Relaxed structures: Cmc21 Ge2ON2(100) on C2/c LuNbO4(110)

2 cells of Ge2ON2(100) on 2 of LuNbO4(110), with [001] along [001]; the film is strained by +3.8% and −2.2% in the plane and −0.4% along its normal. The learned potential PET-MAD placed the film on the substrate, for up to three pairs of terminations. DFT then relaxed up to 6 Å on each side of the interface, with the rest of the substrate held and the rest of the film rigid, and the same atoms of each slab alone.

The interface (32 Ge, 16 Lu, 32 N, 16 Nb and 80 O atoms), relaxed in r2SCAN+rVV10:
176
Lattice="5.0189 0 0 0.3461 11.8842 0 0 0 50.4" pbc="T T F"
O 1.522 5.854 6.612
O 4.204 11.796 6.612
Lu 0.125 4.217 7.145
Lu 2.808 10.159 7.145
O 0.983 2.188 7.229
O 3.666 8.131 7.229
O 3.564 2.716 7.547
O 1.228 8.658 7.547
Nb 4.792 0.863 7.877
Nb 2.455 6.805 7.877
O 3.803 5.486 8.231
O 1.466 11.428 8.231
O 1.181 4.271 8.902
O 3.864 10.213 8.902
Nb 2.381 2.808 9.034
Nb 5.064 8.75 9.034
O 3.664 0.989 9.473
O 1.328 6.932 9.473
O 1.192 1.604 9.922
O 3.875 7.546 9.922
O 3.528 3.544 10.3
Lu 4.799 5.479 10.317
O 1.192 9.486 10.3
Lu 2.462 11.421 10.317
Lu 4.652 1.994 11.495
O 0.883 3.907 11.512
Lu 2.316 7.936 11.495
O 3.565 9.849 11.512
O 3.267 5.833 11.93
O 0.93 11.775 11.93
O 3.094 0.505 12.225
O 0.757 6.447 12.225
Nb 2.12 4.52 12.731
Nb 4.802 10.462 12.731
O 3.331 3.146 13.033
O 0.995 9.088 13.033
O 0.736 2.074 13.449
O 3.418 8.016 13.449
Nb 1.947 0.7 13.751
Nb 4.629 6.642 13.751
O 0.973 4.714 14.257
O 3.655 10.656 14.257
O 3.482 5.328 14.552
O 1.146 11.27 14.552
O 3.158 1.321 15.013
Lu 4.456 3.226 14.966
O 0.822 7.264 15.013
Lu 2.12 9.168 14.966
O 0.562 1.666 16.11
O 3.245 7.608 16.11
Lu 1.947 5.703 16.157
Lu 4.629 11.645 16.157
O 2.921 3.601 16.571
O 0.584 9.543 16.571
O 0.411 4.215 16.867
O 3.094 10.157 16.867
Nb 1.774 2.287 17.372
Nb 4.456 8.23 17.372
O 2.985 0.913 17.675
O 0.649 6.855 17.675
O 3.072 5.784 18.091
O 0.736 11.726 18.091
Nb 4.283 4.409 18.393
Nb 1.947 10.351 18.393
O 0.627 2.482 18.899
O 3.309 8.424 18.899
O 0.81 9.039 19.139
O 3.112 3.108 19.203
Lu 4.091 1.01 19.641
Lu 1.78 6.955 19.587
O 0.412 5.035 19.694
O 3.132 10.945 19.721
O 0.577 11.37 20.716
Lu 1.513 3.405 20.816
Lu 4.387 9.409 20.775
O 2.754 5.375 20.851
O 5.181 7.366 20.956
O 2.469 1.233 21.281
O 4.844 2.165 21.471
O 2.768 7.973 21.573
Nb 4.16 6.089 21.843
Nb 1.831 11.664 22.081
O 0.274 4.68 22.292
O 3.186 10.295 22.462
O 0.729 9.646 22.595
O 2.545 3.393 22.805
Nb 3.756 1.973 23.049
O 0.265 0.416 23.337
Nb 2.142 8.448 23.319
O 3.384 6.376 23.509
Lu 1.707 5.134 23.746
O 0.934 7.187 23.693
O 2.791 0.528 23.768
Lu 4.468 10.689 24.139
O 4.227 2.572 24.811
O 3.683 8.632 24.755
O 1.458 10.156 24.885
O 0.954 4.9 25.554
Ge 4.263 8.413 26.465
Ge 4.213 2.583 26.569
Ge 1.847 10.134 26.584
N 3.675 10.159 26.829
N 1.007 8.504 26.946
Ge 1.656 4.298 26.991
N 0.924 2.633 27.069
N 3.449 4.148 27.12
N 3.39 1.159 27.461
N 3.484 7.107 27.498
N 1.189 11.522 27.585
Ge 1.647 1.265 27.967
Ge 4.436 11.423 27.959
Ge 4.231 5.511 28.065
Ge 1.739 7.263 28.063
N 1.018 5.582 28.156
O 1.254 1.753 29.613
O 3.992 11.059 29.619
O 3.642 5.188 29.691
O 1.496 7.953 29.66
Ge 1.663 1.405 31.276
Ge 4.3 5.549 31.277
Ge 1.836 7.347 31.276
Ge 4.473 11.491 31.277
N 3.445 1.281 31.582
N 1.066 5.694 31.576
N 3.618 7.223 31.582
N 1.239 11.636 31.576
N 0.98 2.722 32.348
N 3.531 4.252 32.337
N 1.153 8.664 32.348
N 3.704 10.194 32.337
Ge 4.214 2.579 32.643
Ge 1.749 4.376 32.647
Ge 4.387 8.521 32.643
Ge 1.922 10.318 32.647
O 3.744 2.115 34.276
O 1.29 4.851 34.278
O 3.917 8.057 34.276
O 1.463 10.794 34.278
Ge 4.214 2.578 35.91
Ge 1.75 4.376 35.908
Ge 4.387 8.52 35.91
Ge 1.923 10.318 35.908
N 0.979 2.723 36.209
N 3.532 4.252 36.215
N 1.152 8.665 36.209
N 3.705 10.194 36.215
N 3.444 1.28 36.97
N 1.066 5.693 36.981
N 3.617 7.223 36.97
N 1.239 11.635 36.981
Ge 1.662 1.405 37.28
Ge 4.301 5.55 37.276
Ge 1.835 7.347 37.28
Ge 4.474 11.492 37.276
O 1.207 1.847 38.918
O 3.884 5.081 38.918
O 1.38 7.789 38.918
O 4.057 11.023 38.918
Ge 1.667 1.424 40.559
Ge 4.255 5.615 40.553
Ge 1.84 7.366 40.559
Ge 4.428 11.558 40.553
N 3.44 1.338 40.831
N 3.613 7.28 40.831
N 1.004 5.758 40.959
N 1.177 11.7 40.959
Ge 1.776 4.27 41.508
Ge 1.949 10.213 41.508
N 0.909 2.742 41.569
N 3.518 4.256 41.557
N 1.082 8.684 41.569
N 3.691 10.198 41.557
Ge 4.153 2.537 42.153
Ge 4.326 8.479 42.153
O 3.772 2.224 43.715
O 3.945 8.166 43.715

The strained slab of Cmc21 Ge2ON2(100) alone (32 Ge, 32 N and 16 O atoms), relaxed in r2SCAN+rVV10:
80
Lattice="5.0189 0 0 0.3461 11.8842 0 0 0 32" pbc="T T F"
O 1.153 4.805 6.613
O 1.326 10.747 6.613
Ge 1.602 4.439 8.141
Ge 1.775 10.381 8.141
N 0.88 2.711 8.739
N 3.369 4.23 8.746
N 1.053 8.653 8.739
N 3.542 10.172 8.746
Ge 4.156 2.663 8.766
Ge 4.329 8.605 8.766
N 3.305 1.214 9.347
N 3.478 7.156 9.347
N 0.991 5.626 9.509
N 1.164 11.568 9.509
Ge 4.232 5.517 9.739
Ge 4.405 11.459 9.739
Ge 1.533 1.335 9.751
Ge 1.706 7.277 9.751
O 1.167 1.888 11.385
O 3.738 5.114 11.382
O 1.34 7.83 11.385
O 3.911 11.056 11.382
Ge 1.597 1.399 13.014
Ge 4.234 5.542 13.015
Ge 1.77 7.341 13.014
Ge 4.407 11.484 13.015
N 3.379 1.274 13.32
N 0.999 5.687 13.314
N 3.552 7.217 13.32
N 1.172 11.629 13.314
N 0.914 2.715 14.086
N 3.465 4.245 14.075
N 1.087 8.657 14.086
N 3.638 10.187 14.075
Ge 4.148 2.572 14.381
Ge 1.683 4.369 14.385
Ge 4.321 8.514 14.381
Ge 1.856 10.311 14.385
O 3.678 2.108 16.014
O 1.224 4.845 16.016
O 3.851 8.05 16.014
O 1.397 10.787 16.016
Ge 4.147 2.571 17.647
Ge 1.683 4.37 17.646
Ge 4.32 8.514 17.647
Ge 1.856 10.312 17.646
N 0.913 2.716 17.947
N 1.086 8.658 17.947
N 3.466 4.245 17.953
N 3.638 10.188 17.953
N 3.378 1.274 18.708
N 1 5.686 18.719
N 3.551 7.216 18.708
N 1.173 11.628 18.719
Ge 1.596 1.398 19.018
Ge 4.235 5.543 19.014
Ge 1.769 7.34 19.018
Ge 4.408 11.485 19.014
O 1.14 1.84 20.656
O 3.817 5.074 20.656
O 1.313 7.782 20.656
O 3.99 11.016 20.656
Ge 1.601 1.417 22.297
Ge 4.189 5.609 22.291
Ge 1.774 7.359 22.297
Ge 4.362 11.551 22.291
N 3.374 1.331 22.569
N 3.547 7.273 22.569
N 0.938 5.751 22.697
N 1.111 11.693 22.697
Ge 1.71 4.264 23.246
Ge 1.883 10.206 23.246
N 0.843 2.735 23.307
N 3.452 4.249 23.295
N 1.016 8.678 23.307
N 3.625 10.191 23.295
Ge 4.087 2.53 23.891
Ge 4.26 8.473 23.891
O 3.706 2.217 25.453
O 3.879 8.159 25.453
